Relaxed structures: P4/mbm Hf3Si2(100) on Fm-3m Cu(100)

1 cell of Hf3Si2(100) on 4 of Cu(100), with [001] along [001]; the film is strained by +2.2% and −2.1% in the plane and +0.4% along its normal. The learned potential PET-MAD placed the film on the substrate, for up to three pairs of terminations. DFT then relaxed up to 6 Å on each side of the interface, with the rest of the substrate held and the rest of the film rigid, and the same atoms of each slab alone.

The interface (28 Cu, 12 Hf and 8 Si atoms), relaxed in r2SCAN+rVV10:
48
Lattice="2.5239 2.5239 0 -5.0479 5.0479 0 0 0 38.4" pbc="T T F"
Cu 0 2.523 6.701
Cu -2.524 5.047 6.701
Cu 0 5.047 6.701
Cu -2.524 7.571 6.701
Cu 1.261 1.261 8.419
Cu -1.263 3.784 8.419
Cu 1.261 3.784 8.419
Cu -1.263 6.308 8.419
Cu 0.001 0.001 10.197
Cu -2.523 2.525 10.197
Cu 0.001 2.525 10.197
Cu -2.523 5.049 10.197
Cu -1.262 1.262 11.951
Cu 1.262 1.262 11.951
Cu -3.786 3.786 11.951
Cu -1.262 3.786 11.951
Cu -2.523 2.523 13.711
Cu 0.002 2.522 13.708
Cu -5.039 5.038 13.718
Cu -2.516 5.039 13.72
Cu -1.267 3.791 15.499
Cu 1.245 3.802 15.458
Cu -3.76 6.283 15.461
Cu -1.225 6.272 15.514
Cu -0.031 2.554 17.16
Cu 2.496 2.551 17.157
Cu -2.44 4.963 17.313
Cu 0.112 4.935 17.57
Si -1.338 6.385 18.837
Hf 1.032 1.491 19.273
Hf -1.463 3.986 20.095
Si 1.265 3.781 20.63
Hf -1.88 6.927 21.456
Si 0.019 5.028 22.267
Hf 0.251 2.271 22.682
Hf -2.258 4.782 23.71
Si -2.497 7.541 24.076
Hf -1.877 1.877 24.943
Si -3.782 3.787 25.812
Hf 1.034 1.493 26.159
Hf -1.49 4.016 27.217
Si -1.26 1.264 27.564
Hf -1.879 6.925 28.44
Si -2.51 2.513 29.305
Hf 0.244 2.281 29.645
Hf -2.262 4.787 30.719
Si -5.008 5.009 31.079
Hf -1.845 1.845 31.822

The strained slab of P4/mbm Hf3Si2(100) alone (12 Hf and 8 Si atoms), relaxed in r2SCAN+rVV10:
20
Lattice="2.5239 2.5239 0 -5.0479 5.0479 0 0 0 26.88" pbc="T T F"
Si -1.263 6.309 6.904
Hf 1.2 1.323 7.368
Hf -1.479 4.002 8.265
Si 1.324 3.723 8.611
Hf -1.83 6.877 9.571
Si 0.071 4.976 10.366
Hf 0.3 2.223 10.729
Hf -2.21 4.734 11.816
Si -2.453 7.497 12.16
Hf -1.833 1.833 13.027
Si -3.738 3.742 13.896
Hf 1.079 1.449 14.243
Hf -1.446 3.972 15.3
Si -1.216 1.219 15.647
Hf -1.834 6.881 16.524
Si -2.466 2.468 17.389
Hf 0.288 2.237 17.729
Hf -2.218 4.743 18.802
Si -4.964 4.965 19.163
Hf -1.8 1.801 19.905

The interface (28 Cu, 12 Hf and 8 Si atoms), relaxed in r2SCAN+rVV10:
48
Lattice="2.5239 2.5239 0 -5.0479 5.0479 0 0 0 38.4" pbc="T T F"
Cu 0 2.523 6.638
Cu -2.524 5.047 6.638
Cu 0 5.047 6.638
Cu -2.524 7.571 6.638
Cu 1.261 1.261 8.356
Cu -1.263 3.784 8.356
Cu 1.261 3.784 8.356
Cu -1.263 6.308 8.356
Cu 0.001 0.001 10.134
Cu -2.523 2.525 10.134
Cu 0.001 2.525 10.134
Cu -2.523 5.049 10.134
Cu -1.262 1.262 11.888
Cu 1.262 1.262 11.888
Cu -3.786 3.786 11.888
Cu -1.262 3.786 11.888
Cu -2.539 5.062 13.646
Cu -0.015 0.015 13.655
Cu -2.516 2.515 13.67
Cu 0.023 2.501 13.679
Cu -1.269 3.792 15.355
Cu -1.356 6.403 15.384
Cu 1.344 3.702 15.476
Cu -3.732 6.255 15.586
Cu -0.101 5.148 16.819
Cu 0.064 2.458 17.222
Cu -2.393 7.439 17.596
Cu -2.21 4.732 18.018
Hf 0.731 4.315 18.947
Si -1.233 6.279 19.541
Hf 1.093 1.428 19.94
Hf -1.457 3.979 21.075
Si 1.328 3.718 21.454
Hf -1.836 6.881 22.266
Si 0.058 4.987 23.159
Hf 0.303 2.219 23.511
Hf -2.226 4.747 24.582
Si -2.457 7.502 24.931
Hf -1.838 1.838 25.798
Si -3.742 3.748 26.667
Hf 1.063 1.461 26.999
Hf -1.443 3.969 28.08
Si -1.214 1.215 28.453
Hf -1.843 6.889 29.243
Si -2.467 2.467 30.198
Hf 0.312 2.213 30.54
Hf -2.317 4.842 31.45
Si -4.922 4.922 31.849

The strained slab of P4/mbm Hf3Si2(100) alone (12 Hf and 8 Si atoms), relaxed in r2SCAN+rVV10:
20
Lattice="2.5239 2.5239 0 -5.0479 5.0479 0 0 0 26.88" pbc="T T F"
Hf 0.678 4.364 6.963
Si -1.222 6.265 7.683
Hf 1.091 1.428 8.043
Hf -1.44 3.959 9.127
Si 1.323 3.72 9.468
Hf -1.841 6.884 10.35
Si 0.065 4.978 11.222
Hf 0.31 2.209 11.546
Hf -2.218 4.737 12.64
Si -2.45 7.492 12.989
Hf 0.694 4.352 13.856
Si -3.734 3.737 14.725
Hf 1.071 1.451 15.056
Hf -1.436 3.959 16.138
Si 1.318 3.729 16.51
Hf -1.835 6.879 17.301
Si 0.065 4.981 18.255
Hf 0.319 2.203 18.598
Hf -2.309 4.832 19.507
Si -2.39 7.436 19.906

The interface (28 Cu, 12 Hf and 8 Si atoms), relaxed in r2SCAN+rVV10:
48
Lattice="2.5239 2.5239 0 -5.0479 5.0479 0 0 0 38.4" pbc="T T F"
Cu 0 2.523 6.776
Cu -2.524 5.047 6.776
Cu 0 5.047 6.776
Cu -2.524 7.571 6.776
Cu 1.261 1.261 8.494
Cu -1.263 3.784 8.494
Cu 1.261 3.784 8.494
Cu -1.263 6.308 8.494
Cu 0.001 0.001 10.272
Cu -2.523 2.525 10.272
Cu 0.001 2.525 10.272
Cu -2.523 5.049 10.272
Cu -1.262 1.262 12.026
Cu 1.262 1.262 12.026
Cu -3.786 3.786 12.026
Cu -1.262 3.786 12.026
Cu -0.003 0.003 13.79
Cu -2.524 2.525 13.799
Cu -0.006 2.53 13.797
Cu -2.517 5.042 13.784
Cu -3.782 6.307 15.531
Cu -1.255 1.257 15.577
Cu -3.797 3.798 15.571
Cu -1.266 3.792 15.579
Cu -2.516 2.519 17.278
Cu -0.02 0.021 17.372
Cu 0.096 2.429 17.402
Cu -2.613 5.138 17.403
Hf -1.176 3.705 19.209
Si -3.918 3.923 19.175
Hf -0.78 0.785 19.962
Si -2.66 2.666 21.101
Hf -2.881 5.41 21.333
Hf -0.338 2.868 22.41
Si -0.132 0.138 22.731
Hf -3.286 3.292 23.645
Si -1.379 1.384 24.493
Hf -3.672 6.202 24.841
Hf -1.147 3.678 25.917
Si -3.903 3.909 26.266
Hf -0.757 0.761 27.106
Si -2.66 2.666 27.991
Hf -2.873 5.403 28.354
Hf -0.346 2.875 29.368
Si -0.127 0.133 29.725
Hf -0.765 5.809 30.675
Si -1.343 1.35 31.438
Hf -3.687 6.216 31.704

The strained slab of P4/mbm Hf3Si2(100) alone (12 Hf and 8 Si atoms), relaxed in r2SCAN+rVV10:
20
Lattice="2.5239 2.5239 0 -5.0479 5.0479 0 0 0 25.92" pbc="T T F"
Hf -1.138 3.675 6.607
Si -3.838 3.851 6.859
Hf -0.746 0.759 7.677
Si -2.636 2.649 8.593
Hf -2.879 5.416 8.906
Hf -0.343 2.88 9.974
Si -0.122 0.135 10.334
Hf -3.278 3.291 11.214
Si -1.386 1.398 12.074
Hf -3.678 6.216 12.422
Hf -1.154 3.692 13.498
Si -3.91 3.923 13.847
Hf -0.764 0.775 14.688
Si -2.667 2.68 15.573
Hf -2.88 5.417 15.936
Hf -0.353 2.889 16.949
Si -0.134 0.147 17.307
Hf -3.296 3.299 18.257
Si -1.35 1.364 19.02
Hf -3.694 6.23 19.285
